Relaxed point defects in Ti5O (C2/c)

Each is one defect in a periodic cell, named by the atoms that it adds and removes. Nearby atoms may have rearranged, and its site needn't be the most stable one. Unless it was free, the lattice is the bulk crystal's, which may come from another functional.

One interstitial He atom (HeO8Ti40), relaxed in r2SCAN with the lattice free:
49
Lattice="-7.1844 0.1151 -7.0931 9.9599 -5.1761 0.07 -19.8593 0.1177 -0.0352" pbc="T T T"
Ti -13.312 -4.086 -6.783
Ti -8.351 -1.572 -6.793
Ti -18.226 -1.532 -6.828
Ti -3.361 -4.169 -6.749
Ti -15.509 -0.671 -6.059
Ti -0.608 -3.318 -5.998
Ti -10.558 -3.131 -5.98
Ti -5.59 -0.73 -6.028
He -10.538 -4.976 -5.929
Ti 2.069 -4.263 -5.282
Ti -7.817 -4.212 -5.286
Ti -2.948 -1.696 -5.322
Ti -12.857 -1.598 -5.332
Ti -15.087 -3.312 -4.552
Ti -10.136 -0.741 -4.567
Ti -5.14 -3.379 -4.522
Ti -19.993 -0.787 -4.5
Ti -7.376 -1.603 -3.98
Ti -17.273 -1.543 -3.98
Ti -2.381 -4.183 -3.922
Ti -12.343 -4.122 -3.895
O -13.498 -2.439 -3.559
O 1.43 -5.082 -3.493
O -8.473 -5.021 -3.493
O -3.555 -2.506 -3.519
Ti 0.27 -3.387 -3.075
Ti -9.667 -3.345 -3.109
Ti -14.653 -0.76 -3.137
Ti -4.73 -0.826 -3.136
Ti -11.886 -1.591 -2.551
Ti -6.899 -4.162 -2.493
Ti 3.025 -4.239 -2.486
Ti -1.96 -1.646 -2.528
Ti -14.132 -3.273 -1.768
Ti -19.095 -0.689 -1.784
Ti -9.171 -0.74 -1.783
Ti -4.19 -3.318 -1.727
Ti -1.476 -4.281 -1.062
Ti -6.506 -1.683 -1.074
Ti -16.44 -1.64 -1.08
Ti -11.456 -4.208 -1.044
Ti -13.706 -0.826 -0.427
Ti -8.71 -3.373 -0.287
Ti 1.233 -3.429 -0.255
Ti -3.76 -0.815 -0.323
O 4.993 -2.606 0.029
O -4.949 -2.506 0.005
O -19.841 0.112 -0.044
O -9.899 0.059 -0.024
